Relaxed structures: Pnma Co2Si(101) on P42/mnm SnO2(110)

2 cells of Co2Si(101) on 3 of SnO2(110), with [010] along [1-11]; the film is strained by +4.6% and −0.4% in the plane and −1.6% along its normal. The learned potential PET-MAD placed the film on the substrate, for up to three pairs of terminations. DFT then relaxed up to 6 Å on each side of the interface, with the rest of the substrate held and the rest of the film rigid, and the same atoms of each slab alone.

The strained slab of Pnma Co2Si(101) alone (48 Co and 24 Si atoms), relaxed in r2SCAN+rVV10:
72
Lattice="3.2048 6.7203 0 -6.4097 6.7203 0 0 0 24" pbc="T T F"
Co -3.272 5.496 6.865
Co -1.67 8.856 6.865
Si 0.248 2.038 7.01
Si 1.849 5.399 7.01
Co -2.863 3.269 7.22
Co -0.164 4.257 7.195
Co -1.261 6.63 7.22
Co 1.439 7.617 7.195
Co -5.778 6.551 7.418
Co -4.176 9.911 7.418
Si -3.564 7.649 7.49
Si -1.959 11.009 7.492
Si -1.919 4.903 8.554
Si -0.316 8.263 8.554
Co -1.156 2.63 8.831
Co 0.446 5.99 8.831
Co -4.137 5.87 9.095
Co -2.535 9.23 9.095
Co -5.05 8.251 9.159
Co -3.448 11.611 9.159
Si 0.905 3.759 9.286
Si 2.508 7.119 9.286
Co -1.773 6.874 9.672
Co -0.171 10.234 9.672
Co -0.915 4.526 10.52
Co 0.688 7.886 10.52
Si -3.597 7.652 10.813
Si -1.994 11.012 10.813
Co -0.164 2.168 11
Co 1.438 5.529 11
Co -5.635 6.52 10.981
Co -4.032 9.88 10.981
Co -3.192 5.444 11.306
Co -1.59 8.804 11.306
Si -2.325 3.111 11.637
Si -0.723 6.471 11.638
Si 0.605 3.86 12.355
Si 2.207 7.22 12.355
Co -4.913 8.243 12.701
Co -3.311 11.604 12.701
Co -1.529 4.791 12.982
Co -2.468 7.169 13.031
Co 0.073 8.151 12.982
Co -0.866 10.529 13.031
Si -4.502 6.037 13.178
Si -2.9 9.398 13.178
Co -0.766 2.427 13.481
Co 0.836 5.787 13.481
Co -6.33 6.819 14.332
Co -4.728 10.18 14.332
Si -2.594 3.198 14.702
Si -0.991 6.558 14.702
Co -3.04 5.428 14.85
Co -1.438 8.788 14.85
Co -3.974 7.825 14.896
Co -2.372 11.185 14.896
Co -0.551 4.327 15.136
Co 1.052 7.687 15.136
Si 0.24 2.07 15.46
Si 1.843 5.43 15.46
Si -4.569 6.061 16.447
Si -2.967 9.421 16.447
Co -2.344 7.145 16.597
Co -0.741 10.505 16.597
Co -1.537 2.7 16.806
Co 1.158 3.717 16.77
Co 0.065 6.06 16.806
Co 2.76 7.077 16.77
Si -1.92 4.917 16.92
Si -0.318 8.277 16.92
Co -4.771 8.183 17.129
Co -3.168 11.543 17.129

The interface (48 Co, 72 O, 24 Si and 36 Sn atoms), relaxed in r2SCAN+rVV10:
180
Lattice="3.2048 6.7203 0 -6.4097 6.7203 0 0 0 44.8" pbc="T T F"
O -0.001 0 6.918
O -3.206 6.721 6.918
O -0.001 6.721 6.918
O -1.602 2.111 8.091
O -1.603 4.6 8.089
O 1.602 4.6 8.089
Sn -4.808 6.716 8.084
Sn -1.603 6.716 8.084
Sn 1.602 6.716 8.084
O -4.807 8.831 8.091
O -1.602 8.831 8.091
O -1.603 11.32 8.089
Sn -0.001 3.356 8.354
Sn -3.206 10.076 8.354
Sn -0.001 10.076 8.354
O -3.203 6.716 9.531
O 0.001 6.716 9.531
O -3.203 13.437 9.531
O 0 3.359 10.347
O -3.205 10.08 10.347
O 0 10.08 10.347
O -4.807 5.403 11.626
O -1.603 5.403 11.626
O 1.602 5.403 11.626
Sn -3.205 6.718 11.578
Sn 0 6.718 11.578
O -4.807 8.033 11.625
O -1.602 8.033 11.625
O 1.603 8.033 11.625
Sn -3.205 13.438 11.578
Sn -1.603 3.358 11.667
Sn 1.602 3.358 11.667
Sn -1.603 10.078 11.667
O -3.205 3.36 12.924
O 0 3.36 12.924
O -3.205 10.08 12.924
O 0 0 13.672
O -3.205 6.72 13.672
O 0 6.72 13.672
O -1.602 2.054 14.978
Sn -3.205 3.36 14.978
Sn 0 3.36 14.978
O -1.602 4.666 14.978
O 1.602 4.666 14.978
Sn -4.807 6.72 14.978
Sn -1.602 6.72 14.978
Sn 1.602 6.72 14.978
O -4.807 8.774 14.978
O -1.602 8.774 14.978
Sn -3.205 10.08 14.978
O -1.602 11.386 14.978
O 0 0 16.284
O -3.205 6.72 16.284
O 0 6.72 16.284
O -3.205 3.36 17.032
O 0 3.36 17.032
O -3.205 10.08 17.032
Sn 0 0 18.338
Sn -1.602 3.36 18.338
Sn 1.602 3.36 18.338
O -4.807 5.414 18.338
O -1.602 5.414 18.338
O 1.602 5.414 18.338
Sn -3.205 6.72 18.338
Sn 0 6.72 18.338
O -4.807 8.026 18.338
O -1.602 8.026 18.338
O 1.602 8.026 18.338
Sn -1.602 10.08 18.338
O -3.205 3.36 19.644
O 0 3.36 19.644
O -3.205 10.08 19.644
O 0 0 20.392
O -3.205 6.72 20.392
O 0 6.72 20.392
Sn 0.004 3.361 21.634
O -1.615 8.764 21.648
Sn -0.024 10.068 21.646
O -1.608 2.062 21.729
O -1.615 4.643 21.716
O 1.605 4.665 21.703
Sn -1.613 6.706 21.726
Sn 1.61 6.722 21.745
O -4.806 8.784 21.675
Sn -3.202 10.081 21.65
O -1.609 11.392 21.7
Sn -4.799 6.733 21.754
O -0.03 6.72 23.043
O -6.39 6.739 23.063
O -3.183 6.739 23.095
O 0.032 3.337 23.67
O -3.183 9.986 23.685
O -0.124 10.038 23.677
Sn -1.629 3.291 24.767
O -1.64 5.33 24.83
O 1.708 5.323 24.859
O -4.714 8.005 24.949
O 1.495 8.014 24.862
Sn -4.804 10.017 24.921
Sn -1.68 10.156 24.977
Sn 0.07 6.507 25.126
Sn -0.026 0.09 25.216
O -4.863 5.402 25.201
Sn -3.197 6.66 25.272
O -1.554 8.185 25.499
O -3.066 3.514 26.216
O -0.056 2.977 26.29
O -3.404 10.188 26.374
Si -1.387 8.069 27.337
Co 0.118 1.244 27.609
Si -3.279 4.545 27.576
Co -0.477 5.901 27.559
Co -5.23 5.586 27.801
Co 0.749 8.978 27.761
Si -0.065 3.615 27.928
Co 2.029 4.625 27.875
Co -3.412 9.061 27.906
Co -2.816 6.588 28.089
Si 1.47 6.827 28.085
Co -1.254 9.873 28.796
Co -1.849 4.244 29.189
Si -4.687 7.409 29.176
Co -0.353 7.605 29.376
Co 1.302 2.863 29.626
Si -3.095 10.762 29.584
Co -1.13 1.892 29.694
Co 0.47 5.26 29.706
Co 2.983 6.279 29.692
Co -4.165 5.278 29.984
Co -2.721 8.365 30.033
Si -1.827 6.196 30.286
Si 0.067 9.496 30.505
Si -0.346 3.575 31.066
Si 1.231 6.942 31.069
Co 0.536 1.238 31.358
Co 2.081 4.596 31.406
Co -1.866 10.219 31.614
Co -2.487 4.537 31.7
Co -0.946 7.827 31.74
Co -3.471 6.852 31.792
Si -3.901 9.094 31.906
Si -2.298 12.457 31.892
Co -1.713 2.146 32.232
Co -0.141 5.505 32.225
Co 0.651 3.161 33.066
Co 2.254 6.521 33.066
Si -1.98 6.27 33.395
Si -0.378 9.63 33.395
Co -4.013 5.134 33.576
Co -4.969 7.507 33.586
Co -2.411 8.494 33.576
Co -3.367 10.867 33.586
Co -1.576 4.065 33.897
Co 0.026 7.425 33.897
Si -0.687 1.722 34.211
Si 0.915 5.082 34.211
Si -4.182 9.189 34.903
Si -2.579 12.549 34.903
Co -3.292 6.853 35.281
Co -1.69 10.213 35.281
Co 0.083 3.409 35.573
Co -0.818 5.778 35.598
Co 1.685 6.77 35.573
Co 0.785 9.139 35.598
Si -2.877 4.64 35.818
Si -1.275 8.001 35.818
Co -5.592 7.773 36.045
Co -3.99 11.133 36.045
Co -4.747 5.445 36.88
Co -3.145 8.806 36.88
Si -0.976 1.834 37.336
Si 0.626 5.194 37.336
Co -1.355 4.052 37.38
Co -2.371 6.408 37.371
Co 0.247 7.412 37.38
Co -0.768 9.768 37.371
Co 1.118 2.93 37.662
Co 2.72 6.29 37.662
Si -4.445 7.358 37.939
Si -2.843 10.718 37.939

The strained slab of Pnma Co2Si(101) alone (48 Co and 24 Si atoms), relaxed in r2SCAN+rVV10:
72
Lattice="3.2048 6.7203 0 -6.4097 6.7203 0 0 0 24" pbc="T T F"
Si -3.019 4.625 6.704
Si -1.415 7.985 6.703
Co -2.171 2.313 6.977
Co -0.568 5.674 6.977
Co 0.313 1.179 7.277
Si -0.061 3.405 7.26
Co 1.916 4.539 7.277
Co -5.112 5.582 7.264
Si 1.541 6.764 7.26
Co -3.508 8.943 7.264
Co -2.708 6.53 7.755
Co -1.106 9.89 7.755
Co -1.875 4.19 8.612
Co -0.273 7.551 8.613
Si -4.581 7.333 8.824
Si -2.979 10.693 8.825
Co -1.147 1.848 9.068
Co 0.455 5.208 9.068
Co -5.036 9.548 9.062
Co -3.434 12.909 9.062
Co -4.167 5.116 9.366
Co -2.565 8.476 9.366
Si -1.703 6.144 9.735
Si -0.1 9.504 9.735
Si -0.369 3.537 10.425
Si 1.233 6.897 10.425
Co 0.488 1.194 10.742
Co 2.091 4.554 10.742
Co -2.511 4.469 11.068
Co -3.469 6.839 11.077
Co -0.909 7.829 11.068
Co -1.866 10.199 11.077
Si -3.9 9.063 11.251
Si -2.298 12.424 11.251
Co -1.751 2.111 11.581
Co -0.149 5.472 11.581
Co 0.645 3.132 12.421
Co 2.248 6.492 12.421
Si -1.986 6.241 12.75
Si -0.384 9.601 12.75
Co -4.019 5.105 12.93
Co -4.975 7.479 12.94
Co -2.417 8.466 12.93
Co -3.373 10.839 12.94
Co -1.582 4.037 13.251
Co 0.02 7.397 13.251
Si -0.693 1.693 13.565
Si 0.909 5.053 13.565
Si -4.188 9.16 14.257
Si -2.585 12.52 14.257
Co -3.298 6.825 14.636
Co -1.696 10.185 14.636
Co 0.077 3.381 14.927
Co 1.68 6.741 14.927
Co -0.823 5.75 14.953
Co 0.779 9.11 14.953
Si -2.883 4.612 15.172
Si -1.281 7.972 15.172
Co -5.598 7.744 15.399
Co -3.996 11.104 15.399
Co -4.753 5.417 16.234
Co -3.151 8.777 16.234
Si -0.982 1.805 16.691
Co -1.361 4.023 16.734
Si 0.62 5.166 16.691
Co -2.376 6.379 16.726
Co 0.242 7.383 16.734
Co -0.774 9.74 16.726
Co 1.112 2.902 17.017
Co 2.714 6.262 17.017
Si -4.451 7.329 17.294
Si -2.848 10.69 17.294

The interface (48 Co, 72 O, 24 Si and 36 Sn atoms), relaxed in r2SCAN+rVV10:
180
Lattice="3.2048 6.7203 0 -6.4097 6.7203 0 0 0 44.8" pbc="T T F"
O -0.001 0 6.636
O -3.206 6.721 6.636
O -0.001 6.721 6.636
O -1.602 2.111 7.809
O -1.603 4.6 7.807
O 1.602 4.6 7.807
Sn -4.808 6.716 7.801
Sn -1.603 6.716 7.801
Sn 1.602 6.716 7.801
O -4.807 8.831 7.809
O -1.602 8.831 7.809
O -1.603 11.32 7.807
Sn -0.001 3.356 8.072
Sn -3.206 10.076 8.072
Sn -0.001 10.076 8.072
O -3.203 6.716 9.249
O 0.001 6.716 9.249
O -3.203 13.437 9.249
O 0 3.359 10.065
O -3.205 10.08 10.065
O 0 10.08 10.065
O -4.807 5.403 11.344
O -1.603 5.403 11.344
O 1.602 5.403 11.344
Sn -3.205 6.718 11.296
Sn 0 6.718 11.296
O -4.807 8.033 11.342
O -1.602 8.033 11.342
O 1.603 8.033 11.342
Sn -3.205 13.438 11.296
Sn -1.603 3.358 11.385
Sn 1.602 3.358 11.385
Sn -1.603 10.078 11.385
O -3.205 3.36 12.641
O 0 3.36 12.641
O -3.205 10.08 12.641
O 0 0 13.389
O -3.205 6.72 13.389
O 0 6.72 13.389
O -1.602 2.054 14.695
Sn -3.205 3.36 14.695
Sn 0 3.36 14.695
O -1.602 4.666 14.695
O 1.602 4.666 14.695
Sn -4.807 6.72 14.695
Sn -1.602 6.72 14.695
Sn 1.602 6.72 14.695
O -4.807 8.774 14.695
O -1.602 8.774 14.695
Sn -3.205 10.08 14.695
O -1.602 11.386 14.695
O 0 0 16.002
O -3.205 6.72 16.002
O 0 6.72 16.002
O -3.205 3.36 16.75
O 0 3.36 16.75
O -3.205 10.08 16.75
Sn 0 0 18.056
Sn -1.602 3.36 18.056
Sn 1.602 3.36 18.056
O -4.807 5.414 18.056
O -1.602 5.414 18.056
O 1.602 5.414 18.056
Sn -3.205 6.72 18.056
Sn 0 6.72 18.056
O -4.807 8.026 18.056
O -1.602 8.026 18.056
O 1.602 8.026 18.056
Sn -1.602 10.08 18.056
O -3.205 3.36 19.362
O 0 3.36 19.362
O -3.205 10.08 19.362
O 0 0 20.11
O -3.205 6.72 20.11
O 0 6.72 20.11
O -1.598 2.058 21.406
Sn -3.192 3.367 21.382
Sn -0.002 3.353 21.378
O -1.593 4.668 21.416
O 1.593 4.654 21.412
Sn -1.612 6.73 21.401
Sn 1.622 6.716 21.43
O -4.811 8.774 21.42
O -1.592 8.788 21.414
Sn -3.203 10.083 21.364
O -1.592 11.387 21.419
Sn -4.819 6.719 21.509
O -0.008 6.727 22.701
O -3.159 6.737 22.781
O 3.168 6.715 22.795
O -3.141 3.354 23.43
O -0.014 3.376 23.445
O -3.208 10.062 23.38
O -4.782 5.365 24.557
Sn -4.795 10.08 24.632
Sn -1.597 10.097 24.6
Sn -1.557 3.357 24.707
O 1.521 5.362 24.715
Sn 0.023 6.734 24.719
O -4.874 8.076 24.663
O -1.528 8.077 24.749
O 1.573 8.056 24.825
O -1.514 5.406 24.929
Sn -3.238 6.759 24.892
Sn -3.2 13.382 25.03
O -3.227 9.96 25.962
O -3.118 3.514 26.056
O 0.005 3.303 26.269
Si -3.367 4.664 27.387
Co -3.652 6.819 27.404
Si -1.838 8.038 27.476
Co -4.515 9.325 27.463
Co -3.194 12.842 27.528
Co -1.195 5.907 27.612
Co -2.273 10.377 27.601
Co 0.096 9.047 27.693
Si -0.342 3.481 27.948
Si 1.066 6.78 27.887
Si -5.396 7.626 28.73
Si -3.987 11.078 28.835
Co -1.205 1.752 29.208
Co -4.68 5.322 29.159
Co -3.105 8.633 29.198
Co -2.12 4.168 29.266
Co 0.339 5.17 29.353
Co -0.544 7.523 29.462
Si -2.593 6.403 29.555
Si -1.021 9.787 29.577
Co 1.081 2.828 29.854
Co 2.736 6.222 29.993
Co -4.434 7.208 30.773
Co -2.85 10.564 30.77
Si -0.723 3.594 31.061
Si 0.892 6.955 31.109
Co 0.481 9.187 31.201
Co -3.656 4.828 31.253
Co -1.157 5.813 31.251
Co -2.078 8.203 31.288
Co -0.296 1.407 31.545
Co 1.302 4.731 31.554
Si -4.246 9.148 31.884
Si -2.583 12.482 31.921
Si -2.902 6.531 32.611
Si -1.3 9.891 32.611
Co -2.032 4.185 32.949
Co -0.429 7.545 32.949
Co -5.024 7.454 33.249
Co -3.422 10.814 33.249
Co 0.438 3.111 33.266
Co 2.04 6.471 33.266
Si -1.615 1.98 33.417
Si -0.013 5.34 33.417
Co -4.25 5.089 33.788
Co -2.647 8.449 33.788
Co -1.866 6.123 34.602
Co -0.264 9.484 34.602
Si -4.509 9.228 34.962
Si -2.907 12.588 34.962
Co -0.134 1.379 35.098
Co -1.062 3.753 35.092
Co 1.468 4.739 35.098
Co 0.541 7.113 35.092
Co -4.09 7.006 35.441
Co -2.487 10.366 35.441
Si -3.22 4.695 35.82
Si -1.617 8.055 35.82
Si -1.969 2.121 36.367
Si -0.366 5.481 36.367
Co 0.535 3.124 36.849
Co 2.137 6.484 36.849
Co -5.052 5.393 37.055
Co -2.421 6.383 37.104
Co -3.449 8.754 37.055
Co -0.819 9.743 37.104
Si -5.465 7.627 37.249
Si -3.863 10.987 37.249
Co -1.661 4.029 37.504
Co -0.059 7.389 37.504
Co -0.936 1.742 38.224
Co 0.666 5.102 38.224

The strained slab of Pnma Co2Si(101) alone (48 Co and 24 Si atoms), relaxed in r2SCAN+rVV10:
72
Lattice="3.2048 6.7203 0 -6.4097 6.7203 0 0 0 24" pbc="T T F"
Si -3.245 4.679 6.524
Si -1.643 8.04 6.523
Co -3.628 6.91 6.67
Co -4.643 9.306 6.675
Co -2.026 10.27 6.67
Co -3.044 12.666 6.675
Co -1.216 5.786 6.891
Co 0.386 9.146 6.891
Si -0.352 3.453 7.199
Si 1.248 6.814 7.198
Si -5.429 7.607 7.926
Si -3.826 10.967 7.927
Co -4.608 5.282 8.311
Co -3.004 8.642 8.312
Co -1.176 1.795 8.569
Co -2.099 4.156 8.604
Co 0.426 5.156 8.569
Co -0.497 7.517 8.605
Si -2.561 6.403 8.734
Si -0.958 9.764 8.734
Co 1.147 2.817 9.107
Co 2.749 6.177 9.108
Co -4.403 7.185 9.943
Co -2.8 10.545 9.943
Si -0.665 3.58 10.29
Si 0.937 6.94 10.29
Co -1.111 5.808 10.438
Co 0.492 9.168 10.438
Co -3.643 4.825 10.46
Co -2.041 8.185 10.46
Co -0.245 1.371 10.765
Co 1.357 4.731 10.765
Si -4.186 9.12 11.089
Si -2.583 12.48 11.089
Si -2.869 6.517 11.81
Si -1.267 9.877 11.81
Co -1.999 4.172 12.148
Co -0.397 7.532 12.148
Co -4.991 7.441 12.448
Co -3.389 10.801 12.448
Co 0.47 3.097 12.465
Co 2.073 6.457 12.465
Si -1.583 1.966 12.616
Si 0.02 5.326 12.616
Co -4.217 5.075 12.987
Co -2.614 8.435 12.987
Co -1.834 6.11 13.801
Co -0.231 9.47 13.801
Si -4.476 9.214 14.161
Si -2.874 12.575 14.161
Co -0.102 1.365 14.297
Co -1.029 3.74 14.291
Co 1.501 4.725 14.297
Co 0.573 7.1 14.291
Co -4.057 6.992 14.64
Co -2.455 10.353 14.64
Si -3.187 4.681 15.019
Si -1.585 8.042 15.019
Si -1.936 2.107 15.566
Si -0.334 5.468 15.566
Co 0.568 3.111 16.048
Co 2.17 6.471 16.048
Co -5.019 5.38 16.254
Co -2.389 6.369 16.303
Co -3.417 8.74 16.254
Co -0.786 9.729 16.303
Si -5.432 7.613 16.448
Si -3.83 10.973 16.448
Co -1.628 4.016 16.703
Co -0.026 7.376 16.703
Co -0.903 1.728 17.423
Co 0.699 5.088 17.423
